Relaxed surfaces of Ba3Ho2O5Cl2 (I4/mmm)

Miller indices refer to the conventional cell with roughly a = 4.4 Å, c = 25.2 Å. A slab's termination, or an adsorbate's site, needn't be the most stable one. Unless it was free, the lattice is the bulk crystal's, which may come from another functional.

A (001) slab (3 Ba, 2 Cl, 2 Ho and 5 O atoms), relaxed in r2SCAN:
12
Lattice="4.4035 0 0 0 4.4035 0 0 0 25.9896" pbc="T T F"
Cl 0 0 7.902
Ba 2.202 2.202 8.992
O 2.202 0 10.606
O 0 2.202 10.606
Ho 0 0 10.877
O 0 0 12.995
Ba 2.202 2.202 12.995
Ho 0 0 15.113
O 2.202 0 15.384
O 0 2.202 15.384
Ba 2.202 2.202 16.997
Cl 0 0 18.088
